Relaxed structures from a DFT study of these cases:
- aniline adsorbed on Si(100)-(2×1), with one Cl on each dimer atom
- the reaction Cl* + aniline → NHPh* + HCl on Si(100)-(2×1), with one Cl on each dimer atom
- the reaction aniline → NHPh* + H* (by N-H scission, opening one of the surface's Si-Si bonds) on Si(100)-(2×1), with one Cl on each dimer atom

They can include metastable forms and reference structures, such as a clean host or a free molecule. Learned potentials proposed many of the starting structures, and made any amorphous part.

A slab (C6Cl8H23NSi56), relaxed in r2SCAN+rVV10 with the first 32 atoms held:
94
Lattice="10.8715 0 0 0 10.8715 0 0 0 32.5" pbc="T T F"
H 0.805 0.805 6.004
H 6.24 0.804 6
H 1.913 1.913 6.004
H 7.35 1.914 6
H 3.523 3.523 6.004
H 8.958 3.522 6
H 4.63 4.63 6.004
H 10.068 4.632 6
H 0.804 6.24 6
H 6.241 6.241 6.004
H 7.348 7.348 6.004
H 1.914 7.35 6
H 3.522 8.958 6
H 8.959 8.959 6.004
H 4.632 10.068 6
H 10.066 10.066 6.004
Si 0 0 6.927
Si 5.436 0 6.927
Si 2.718 2.718 6.927
Si 8.154 2.718 6.927
Si 0 5.436 6.927
Si 5.436 5.436 6.927
Si 2.718 8.154 6.927
Si 8.154 8.154 6.927
Si 4.077 1.359 8.286
Si 9.513 1.359 8.286
Si 1.359 4.077 8.286
Si 6.795 4.077 8.286
Si 4.077 6.795 8.286
Si 9.513 6.795 8.286
Si 1.359 9.513 8.286
Si 6.795 9.513 8.286
Si 8.133 0.022 9.642
Si 5.458 2.697 9.643
Si 10.849 2.74 9.642
Si 8.176 5.414 9.644
Si 2.696 5.458 9.642
Si 0.022 8.132 9.644
Si 5.415 8.175 9.642
Si 2.739 10.85 9.644
Si 1.356 1.359 10.922
Si 4.077 4.08 10.922
Si 6.795 6.796 10.923
Si 9.512 9.513 10.923
Si 6.797 1.359 11.076
Si 9.515 4.077 11.078
Si 1.359 6.793 11.078
Si 4.077 9.51 11.076
Si 10.868 0.001 12.246
Si 2.715 2.721 12.24
Si 5.435 5.439 12.245
Si 8.154 8.153 12.246
Si 8.157 2.717 12.474
Si 0.001 5.435 12.478
Si 2.719 8.15 12.474
Si 5.44 10.868 12.469
Si 9.577 1.292 13.733
Si 4.013 1.423 13.707
Si 1.426 4.01 13.731
Si 6.733 4.144 13.719
Si 4.144 6.73 13.733
Si 9.447 6.861 13.728
Si 6.862 9.446 13.726
Si 1.292 9.575 13.719
Si 2.224 0.497 14.923
Si 0.513 2.205 14.939
Si 4.94 3.212 14.923
Si 3.231 4.923 14.939
Si 7.648 5.939 14.94
Si 5.94 7.654 14.948
Si 10.368 8.659 14.94
Si 8.653 10.368 14.948
Cl 5.448 2.677 16.844
Cl 2.759 10.861 16.845
Cl 0.037 2.684 16.891
Cl 2.752 5.398 16.891
Cl 8.147 5.431 16.873
Cl 0.005 8.16 16.873
Cl 5.458 8.17 16.88
Cl 8.137 10.85 16.88
H 2.433 1.823 19.312
H 3.603 3.012 19.315
N 3.301 2.138 19.716
C 4.287 1.168 19.826
C 5.637 1.527 19.915
H 5.912 2.576 19.88
H 2.906 10.39 19.868
C 3.95 10.683 19.907
C 4.938 9.719 20.043
C 6.617 0.555 20.05
H 7.656 0.857 20.115
H 4.653 8.675 20.101
C 6.28 10.078 20.108
H 7.048 9.322 20.209

A slab (C6Cl8H23NSi56), relaxed in r2SCAN+rVV10 with the first 32 atoms held:
94
Lattice="10.8715 0 0 0 10.8715 0 0 0 32.5" pbc="T T F"
H 0.805 0.805 6.004
H 6.24 0.804 6
H 1.913 1.913 6.004
H 7.35 1.914 6
H 3.523 3.523 6.004
H 8.958 3.522 6
H 4.63 4.63 6.004
H 10.068 4.632 6
H 0.804 6.24 6
H 6.241 6.241 6.004
H 7.348 7.348 6.004
H 1.914 7.35 6
H 3.522 8.958 6
H 8.959 8.959 6.004
H 4.632 10.068 6
H 10.066 10.066 6.004
Si 0 0 6.927
Si 5.436 0 6.927
Si 2.718 2.718 6.927
Si 8.154 2.718 6.927
Si 0 5.436 6.927
Si 5.436 5.436 6.927
Si 2.718 8.154 6.927
Si 8.154 8.154 6.927
Si 4.077 1.359 8.286
Si 9.513 1.359 8.286
Si 1.359 4.077 8.286
Si 6.795 4.077 8.286
Si 4.077 6.795 8.286
Si 9.513 6.795 8.286
Si 1.359 9.513 8.286
Si 6.795 9.513 8.286
Si 8.133 0.021 9.643
Si 5.458 2.696 9.643
Si 10.85 2.74 9.641
Si 8.176 5.415 9.643
Si 2.695 5.458 9.642
Si 0.022 8.132 9.644
Si 5.414 8.176 9.641
Si 2.74 10.85 9.643
Si 1.356 1.359 10.921
Si 4.076 4.079 10.921
Si 6.796 6.798 10.921
Si 9.512 9.512 10.925
Si 6.797 1.358 11.076
Si 9.516 4.077 11.077
Si 1.359 6.794 11.079
Si 4.077 9.51 11.076
Si 10.87 0.001 12.246
Si 2.714 2.719 12.24
Si 5.436 5.441 12.24
Si 8.154 8.153 12.249
Si 8.158 2.718 12.471
Si 0.001 5.436 12.479
Si 2.719 8.151 12.476
Si 5.438 10.867 12.47
Si 9.577 1.293 13.73
Si 4.013 1.424 13.708
Si 1.428 4.012 13.731
Si 6.733 4.146 13.71
Si 4.144 6.727 13.729
Si 9.446 6.86 13.731
Si 6.861 9.447 13.73
Si 1.292 9.576 13.724
Si 2.221 0.502 14.926
Si 0.509 2.21 14.938
Si 4.949 3.207 14.922
Si 3.238 4.918 14.937
Si 7.649 5.933 14.941
Si 5.941 7.649 14.943
Si 10.366 8.66 14.942
Si 8.653 10.371 14.949
Cl 5.474 2.682 16.826
Cl 8.15 0.004 16.88
Cl 0.018 2.694 16.885
Cl 2.755 5.414 16.883
Cl 8.133 5.42 16.875
Cl 5.448 8.147 16.88
Cl 10.87 8.161 16.877
Cl 2.739 10.87 16.859
H 2.157 1.81 19.044
H 2.31 3.466 19.166
N 2.59 2.573 19.541
H 3.924 0.285 19.671
C 4.541 1.165 19.817
C 3.951 2.434 19.767
C 5.903 1.031 20.046
C 4.758 3.556 19.986
H 4.312 4.545 19.956
H 6.339 0.039 20.074
C 6.706 2.15 20.241
C 6.117 3.411 20.217
H 7.768 2.041 20.421
H 6.724 4.295 20.375

A slab (C6Cl8H23NSi56), relaxed in r2SCAN+rVV10 with the first 32 atoms held:
94
Lattice="10.8715 0 0 0 10.8715 0 0 0 32.5" pbc="T T F"
H 0.805 0.805 6.004
H 6.24 0.804 6
H 1.913 1.913 6.004
H 7.35 1.914 6
H 3.523 3.523 6.004
H 8.958 3.522 6
H 4.63 4.63 6.004
H 10.068 4.632 6
H 0.804 6.24 6
H 6.241 6.241 6.004
H 7.348 7.348 6.004
H 1.914 7.35 6
H 3.522 8.958 6
H 8.959 8.959 6.004
H 4.632 10.068 6
H 10.066 10.066 6.004
Si 0 0 6.927
Si 5.436 0 6.927
Si 2.718 2.718 6.927
Si 8.154 2.718 6.927
Si 0 5.436 6.927
Si 5.436 5.436 6.927
Si 2.718 8.154 6.927
Si 8.154 8.154 6.927
Si 4.077 1.359 8.286
Si 9.513 1.359 8.286
Si 1.359 4.077 8.286
Si 6.795 4.077 8.286
Si 4.077 6.795 8.286
Si 9.513 6.795 8.286
Si 1.359 9.513 8.286
Si 6.795 9.513 8.286
Si 8.132 0.022 9.644
Si 5.458 2.696 9.643
Si 10.85 2.74 9.643
Si 8.176 5.414 9.641
Si 2.696 5.457 9.643
Si 0.021 8.133 9.643
Si 5.415 8.176 9.643
Si 2.74 10.85 9.642
Si 1.359 1.358 10.921
Si 4.078 4.076 10.922
Si 6.797 6.795 10.921
Si 9.512 9.513 10.925
Si 6.795 1.359 11.079
Si 9.511 4.076 11.076
Si 1.358 6.796 11.076
Si 4.078 9.515 11.076
Si 0 0.002 12.246
Si 2.719 2.714 12.242
Si 5.439 5.435 12.241
Si 8.152 8.154 12.248
Si 5.436 0.001 12.477
Si 8.153 2.718 12.476
Si 10.87 5.435 12.471
Si 2.719 8.156 12.47
Si 9.578 1.295 13.728
Si 4.012 1.427 13.729
Si 1.426 4.012 13.716
Si 6.725 4.14 13.728
Si 4.143 6.73 13.714
Si 9.447 6.858 13.726
Si 6.858 9.447 13.73
Si 1.295 9.579 13.724
Si 2.215 0.504 14.94
Si 0.507 2.218 14.934
Si 4.922 3.231 14.943
Si 3.213 4.943 14.93
Si 7.643 5.942 14.934
Si 5.931 7.65 14.94
Si 10.37 8.656 14.933
Si 8.658 10.367 14.94
Cl 2.698 5.462 16.84
Cl 2.705 0.005 16.877
Cl 0.025 2.722 16.876
Cl 5.404 2.748 16.885
Cl 8.128 5.447 16.88
Cl 5.427 8.127 16.878
Cl 0.019 8.155 16.866
Cl 8.167 10.861 16.879
H 10.118 6.308 19.037
H 10.145 4.64 19.129
N 10.497 5.504 19.512
C 0.993 5.536 19.742
H 1.125 7.684 19.69
C 1.674 6.757 19.828
H 1.196 3.4 19.89
C 1.712 4.353 19.947
C 3.035 6.786 20.094
C 3.072 4.394 20.214
H 3.542 7.743 20.15
C 3.748 5.608 20.285
H 3.61 3.465 20.363
H 4.811 5.634 20.489

A slab (C6Cl8H23NSi56), relaxed in r2SCAN+rVV10 with the first 32 atoms held:
94
Lattice="10.8715 0 0 0 10.8715 0 0 0 32.5" pbc="T T F"
H 0.805 0.805 6.004
H 6.24 0.804 6
H 1.913 1.913 6.004
H 7.35 1.914 6
H 3.523 3.523 6.004
H 8.958 3.522 6
H 4.63 4.63 6.004
H 10.068 4.632 6
H 0.804 6.24 6
H 6.241 6.241 6.004
H 7.348 7.348 6.004
H 1.914 7.35 6
H 3.522 8.958 6
H 8.959 8.959 6.004
H 4.632 10.068 6
H 10.066 10.066 6.004
Si 0 0 6.927
Si 5.436 0 6.927
Si 2.718 2.718 6.927
Si 8.154 2.718 6.927
Si 0 5.436 6.927
Si 5.436 5.436 6.927
Si 2.718 8.154 6.927
Si 8.154 8.154 6.927
Si 4.077 1.359 8.286
Si 9.513 1.359 8.286
Si 1.359 4.077 8.286
Si 6.795 4.077 8.286
Si 4.077 6.795 8.286
Si 9.513 6.795 8.286
Si 1.359 9.513 8.286
Si 6.795 9.513 8.286
Si 8.132 0.022 9.644
Si 5.458 2.696 9.642
Si 10.85 2.74 9.644
Si 8.176 5.414 9.642
Si 2.696 5.457 9.644
Si 0.022 8.133 9.642
Si 5.415 8.176 9.643
Si 2.739 10.85 9.642
Si 1.359 1.357 10.922
Si 4.077 4.075 10.922
Si 6.797 6.794 10.921
Si 9.514 9.513 10.924
Si 6.795 1.361 11.078
Si 9.511 4.077 11.077
Si 1.357 6.795 11.077
Si 4.077 9.515 11.076
Si 0.001 0 12.247
Si 2.718 2.714 12.244
Si 5.439 5.434 12.241
Si 8.157 8.151 12.245
Si 5.435 0.003 12.474
Si 8.154 2.718 12.478
Si 10.868 5.436 12.474
Si 2.715 8.157 12.47
Si 9.579 1.293 13.73
Si 4.011 1.424 13.731
Si 1.423 4.01 13.718
Si 6.729 4.143 13.73
Si 4.139 6.729 13.712
Si 9.448 6.861 13.732
Si 6.864 9.451 13.719
Si 1.292 9.578 13.728
Si 2.213 0.502 14.944
Si 0.505 2.218 14.942
Si 4.923 3.231 14.937
Si 3.212 4.941 14.929
Si 7.643 5.946 14.941
Si 5.934 7.655 14.918
Si 10.373 8.653 14.95
Si 8.661 10.364 14.941
Cl 5.41 8.175 16.846
Cl 0.011 2.728 16.875
Cl 5.41 2.744 16.884
Cl 2.712 5.444 16.854
Cl 8.114 5.471 16.894
Cl 0.015 8.149 16.876
Cl 2.704 10.869 16.88
Cl 8.155 10.864 16.875
H 5.605 6.533 19.153
H 5.113 4.967 19.458
H 4.159 8.448 19.518
N 5.005 5.938 19.703
C 3.372 7.729 19.717
C 3.694 6.371 19.829
H 1.832 9.21 19.766
C 2.06 8.155 19.863
C 2.668 5.461 20.115
C 1.042 7.246 20.133
H 2.905 4.407 20.209
C 1.361 5.898 20.262
H 0.02 7.584 20.251
H 0.583 5.174 20.478

A slab (C6Cl8H23NSi56), relaxed in r2SCAN+rVV10 with the first 32 atoms held:
94
Lattice="10.8715 0 0 0 10.8715 0 0 0 32.5" pbc="T T F"
H 0.805 0.805 6.004
H 6.24 0.804 6
H 1.913 1.913 6.004
H 7.35 1.914 6
H 3.523 3.523 6.004
H 8.958 3.522 6
H 4.63 4.63 6.004
H 10.068 4.632 6
H 0.804 6.24 6
H 6.241 6.241 6.004
H 7.348 7.348 6.004
H 1.914 7.35 6
H 3.522 8.958 6
H 8.959 8.959 6.004
H 4.632 10.068 6
H 10.066 10.066 6.004
Si 0 0 6.927
Si 5.436 0 6.927
Si 2.718 2.718 6.927
Si 8.154 2.718 6.927
Si 0 5.436 6.927
Si 5.436 5.436 6.927
Si 2.718 8.154 6.927
Si 8.154 8.154 6.927
Si 4.077 1.359 8.286
Si 9.513 1.359 8.286
Si 1.359 4.077 8.286
Si 6.795 4.077 8.286
Si 4.077 6.795 8.286
Si 9.513 6.795 8.286
Si 1.359 9.513 8.286
Si 6.795 9.513 8.286
Si 8.132 0.022 9.644
Si 5.458 2.696 9.642
Si 10.85 2.74 9.644
Si 8.176 5.414 9.641
Si 2.696 5.457 9.644
Si 0.021 8.133 9.642
Si 5.415 8.176 9.643
Si 2.74 10.85 9.641
Si 1.359 1.357 10.922
Si 4.077 4.074 10.921
Si 6.798 6.795 10.921
Si 9.514 9.513 10.924
Si 6.795 1.361 11.078
Si 9.511 4.077 11.078
Si 1.356 6.795 11.076
Si 4.077 9.515 11.076
Si 0 0 12.246
Si 2.719 2.714 12.244
Si 5.44 5.433 12.239
Si 8.157 8.152 12.246
Si 5.435 0.003 12.475
Si 8.154 2.718 12.478
Si 10.867 5.437 12.474
Si 2.714 8.158 12.469
Si 9.579 1.292 13.729
Si 4.01 1.423 13.732
Si 1.421 4.008 13.716
Si 6.728 4.143 13.73
Si 4.141 6.73 13.706
Si 9.449 6.862 13.734
Si 6.863 9.45 13.72
Si 1.292 9.579 13.727
Si 2.214 0.5 14.947
Si 0.505 2.215 14.939
Si 4.922 3.232 14.937
Si 3.213 4.941 14.92
Si 7.641 5.948 14.94
Si 5.931 7.656 14.922
Si 8.659 10.365 14.941
Si 10.374 8.655 14.952
Cl 2.701 5.474 16.839
Cl 5.395 8.162 16.845
Cl 0.007 2.726 16.872
Cl 5.402 2.755 16.888
Cl 8.115 5.469 16.891
Cl 0.016 8.173 16.884
Cl 2.699 10.859 16.88
Cl 8.15 10.864 16.875
H 5.697 6.321 19.235
H 4.655 5.017 19.273
N 4.88 5.918 19.667
C 3.804 6.781 19.815
H 5.008 8.564 19.821
H 2.337 5.212 19.913
C 2.501 6.284 19.945
C 4.001 8.165 19.89
C 1.431 7.149 20.114
C 2.924 9.022 20.06
H 3.1 10.09 20.114
H 0.431 6.742 20.206
C 1.629 8.526 20.165
H 0.79 9.198 20.295

A slab (C6Cl8H23NSi56), relaxed in r2SCAN+rVV10 with the first 32 atoms held:
94
Lattice="10.8715 0 0 0 10.8715 0 0 0 32.5" pbc="T T F"
H 0.805 0.805 6.004
H 6.24 0.804 6
H 1.913 1.913 6.004
H 7.35 1.914 6
H 3.523 3.523 6.004
H 8.958 3.522 6
H 4.63 4.63 6.004
H 10.068 4.632 6
H 0.804 6.24 6
H 6.241 6.241 6.004
H 7.348 7.348 6.004
H 1.914 7.35 6
H 3.522 8.958 6
H 8.959 8.959 6.004
H 4.632 10.068 6
H 10.066 10.066 6.004
Si 0 0 6.927
Si 5.436 0 6.927
Si 2.718 2.718 6.927
Si 8.154 2.718 6.927
Si 0 5.436 6.927
Si 5.436 5.436 6.927
Si 2.718 8.154 6.927
Si 8.154 8.154 6.927
Si 4.077 1.359 8.286
Si 9.513 1.359 8.286
Si 1.359 4.077 8.286
Si 6.795 4.077 8.286
Si 4.077 6.795 8.286
Si 9.513 6.795 8.286
Si 1.359 9.513 8.286
Si 6.795 9.513 8.286
Si 8.133 0.021 9.643
Si 5.458 2.696 9.643
Si 10.85 2.74 9.641
Si 8.176 5.415 9.643
Si 2.695 5.458 9.642
Si 0.022 8.132 9.644
Si 5.414 8.176 9.641
Si 2.739 10.85 9.643
Si 1.356 1.359 10.921
Si 4.076 4.078 10.921
Si 6.796 6.798 10.921
Si 9.512 9.512 10.926
Si 6.796 1.358 11.076
Si 9.516 4.077 11.077
Si 1.359 6.795 11.079
Si 4.077 9.51 11.077
Si -0.001 0 12.247
Si 2.714 2.719 12.24
Si 5.436 5.44 12.239
Si 8.153 8.153 12.25
Si 8.157 2.718 12.47
Si 0 5.437 12.478
Si 2.719 8.152 12.477
Si 5.437 10.868 12.471
Si 9.576 1.293 13.729
Si 4.012 1.424 13.71
Si 1.427 4.012 13.729
Si 6.732 4.146 13.71
Si 4.144 6.727 13.728
Si 9.446 6.859 13.732
Si 6.86 9.447 13.73
Si 1.293 9.577 13.728
Si 2.22 0.505 14.931
Si 0.506 2.212 14.937
Si 4.95 3.208 14.923
Si 3.237 4.918 14.936
Si 7.648 5.933 14.942
Si 5.94 7.648 14.943
Si 10.366 8.659 14.943
Si 8.654 10.371 14.948
Cl 5.48 2.678 16.824
Cl 2.735 0.01 16.868
Cl 8.154 0.001 16.88
Cl 0.002 2.7 16.88
Cl 2.749 5.417 16.88
Cl 8.127 5.42 16.877
Cl 5.445 8.144 16.88
Cl 10.868 8.161 16.878
H 2.112 1.835 19.087
H 2.138 3.5 19.131
N 2.489 2.651 19.544
H 3.997 0.478 19.746
C 3.858 2.625 19.762
C 4.544 1.408 19.857
C 4.577 3.814 19.931
H 4.056 4.764 19.87
H 6.424 0.434 20.147
C 5.912 1.388 20.084
C 6.628 2.573 20.229
C 5.944 3.783 20.159
H 6.482 4.716 20.277
H 7.696 2.553 20.406

A slab (C6Cl7H22NSi56), relaxed in r2SCAN+rVV10 with the first 32 atoms held:
92
Lattice="10.8715 0 0 0 10.8715 0 0 0 32.5" pbc="T T F"
H 0.805 0.805 6.004
H 6.24 0.804 6
H 1.913 1.913 6.004
H 7.35 1.914 6
H 3.523 3.523 6.004
H 8.958 3.522 6
H 4.63 4.63 6.004
H 10.068 4.632 6
H 0.804 6.24 6
H 6.241 6.241 6.004
H 1.914 7.35 6
H 7.348 7.348 6.004
H 3.522 8.958 6
H 8.959 8.959 6.004
H 4.632 10.068 6
H 10.066 10.066 6.004
Si 0 0 6.927
Si 5.436 0 6.927
Si 2.718 2.718 6.927
Si 8.154 2.718 6.927
Si 0 5.436 6.927
Si 5.436 5.436 6.927
Si 2.718 8.154 6.927
Si 8.154 8.154 6.927
Si 4.077 1.359 8.286
Si 9.513 1.359 8.286
Si 1.359 4.077 8.286
Si 6.795 4.077 8.286
Si 4.077 6.795 8.286
Si 9.513 6.795 8.286
Si 1.359 9.513 8.286
Si 6.795 9.513 8.286
Si 8.127 0.023 9.639
Si 5.457 2.696 9.644
Si 10.855 2.738 9.647
Si 8.178 5.414 9.64
Si 2.697 5.452 9.642
Si 0.023 8.13 9.642
Si 5.411 8.182 9.642
Si 2.738 10.852 9.644
Si 1.369 1.364 10.934
Si 4.073 4.07 10.927
Si 6.797 6.8 10.911
Si 9.508 9.514 10.912
Si 6.791 1.355 11.079
Si 9.516 4.079 11.077
Si 1.36 6.788 11.075
Si 4.075 9.521 11.081
Si 10.863 0.001 12.231
Si 5.434 5.447 12.225
Si 8.154 8.155 12.237
Si 2.734 2.709 12.275
Si 5.424 0.012 12.488
Si 8.152 2.722 12.466
Si 0.008 5.43 12.481
Si 2.716 8.15 12.466
Si 9.58 1.3 13.718
Si 1.434 4.009 13.745
Si 6.711 4.145 13.697
Si 4.146 6.729 13.713
Si 9.449 6.863 13.717
Si 6.854 9.446 13.713
Si 1.273 9.566 13.701
Si 4.029 1.438 13.786
Si 2.215 0.458 14.922
Si 0.519 2.193 14.941
Si 7.65 5.932 14.908
Si 5.945 7.646 14.932
Si 10.348 8.666 14.939
Si 8.642 10.381 14.92
Si 4.974 3.249 15.018
Si 3.227 4.951 14.952
N 5.687 2.968 16.562
H 6.696 3.028 16.592
Cl 8.103 0.054 16.842
Cl 8.172 5.407 16.843
Cl 2.647 5.643 16.809
Cl 2.664 10.653 16.815
Cl 0.03 2.674 16.894
Cl 5.488 8.13 16.88
Cl 10.789 8.181 16.89
H 3.08 2.788 17.178
C 5.135 2.681 17.814
C 3.757 2.621 18.009
H 7.06 2.504 18.757
C 5.985 2.458 18.902
C 3.236 2.349 19.265
H 2.161 2.304 19.39
C 5.457 2.185 20.154
C 4.08 2.129 20.345
H 6.13 2.013 20.986
H 3.671 1.915 21.324

A slab (C6Cl8H23NSi56), relaxed in r2SCAN+rVV10 with the first 32 atoms held:
94
Lattice="10.8715 0 0 0 10.8715 0 0 0 32.5" pbc="T T F"
H 0.805 0.805 6.004
H 6.24 0.804 6
H 1.913 1.913 6.004
H 7.35 1.914 6
H 3.523 3.523 6.004
H 8.958 3.522 6
H 4.63 4.63 6.004
H 10.068 4.632 6
H 0.804 6.24 6
H 6.241 6.241 6.004
H 7.348 7.348 6.004
H 1.914 7.35 6
H 3.522 8.958 6
H 8.959 8.959 6.004
H 4.632 10.068 6
H 10.066 10.066 6.004
Si 0 0 6.927
Si 5.436 0 6.927
Si 2.718 2.718 6.927
Si 8.154 2.718 6.927
Si 0 5.436 6.927
Si 5.436 5.436 6.927
Si 2.718 8.154 6.927
Si 8.154 8.154 6.927
Si 4.077 1.359 8.286
Si 9.513 1.359 8.286
Si 1.359 4.077 8.286
Si 6.795 4.077 8.286
Si 4.077 6.795 8.286
Si 9.513 6.795 8.286
Si 1.359 9.513 8.286
Si 6.795 9.513 8.286
Si 8.126 0.027 9.648
Si 10.863 2.728 9.641
Si 8.163 5.412 9.639
Si 2.697 5.454 9.641
Si 0.017 8.137 9.638
Si 5.423 8.17 9.637
Si 2.742 10.864 9.641
Si 5.459 2.694 9.653
Si 1.383 1.374 10.95
Si 4.073 4.076 10.933
Si 6.782 6.783 10.935
Si 9.51 9.517 10.923
Si 9.479 4.035 11.043
Si 4.114 9.545 11.047
Si 6.795 1.361 11.099
Si 1.356 6.795 11.06
Si 0 0.011 12.241
Si 8.144 8.152 12.24
Si 2.75 2.73 12.302
Si 5.417 5.426 12.272
Si 10.819 5.411 12.39
Si 2.736 8.205 12.394
Si 5.448 0.004 12.511
Si 8.147 2.709 12.51
Si 1.311 4.004 13.673
Si 4.141 6.833 13.669
Si 9.439 6.816 13.669
Si 1.333 9.588 13.67
Si 9.57 1.243 13.765
Si 4.042 1.434 13.804
Si 6.701 4.141 13.761
Si 6.902 9.448 13.764
H 3.984 4.149 14.847
Si 2.923 5.221 14.822
Si 10.479 8.541 14.84
Si 2.209 0.495 14.945
Si 7.655 5.935 14.934
Si 5.952 7.656 14.945
Si 0.486 2.197 14.951
Si 8.792 10.217 14.974
Si 5.377 2.806 15.232
Cl 6.943 1.56 15.782
Cl 0.168 7.96 16.733
N 4.82 3.249 16.803
Cl 2.549 5.637 16.804
Cl 0.005 2.717 16.884
H 4.231 4.067 16.86
Cl 8.145 5.429 16.871
Cl 5.428 8.134 16.885
Cl 2.633 10.831 16.891
Cl 8.639 10.308 17.04
H 5.226 0.797 17.857
C 5.328 2.931 18.089
C 5.489 1.613 18.516
H 5.501 5.001 18.631
C 5.623 3.976 18.967
C 5.97 1.352 19.792
H 6.098 0.324 20.108
C 6.084 3.706 20.246
C 6.273 2.393 20.662
H 6.31 4.527 20.916
H 6.642 2.183 21.657
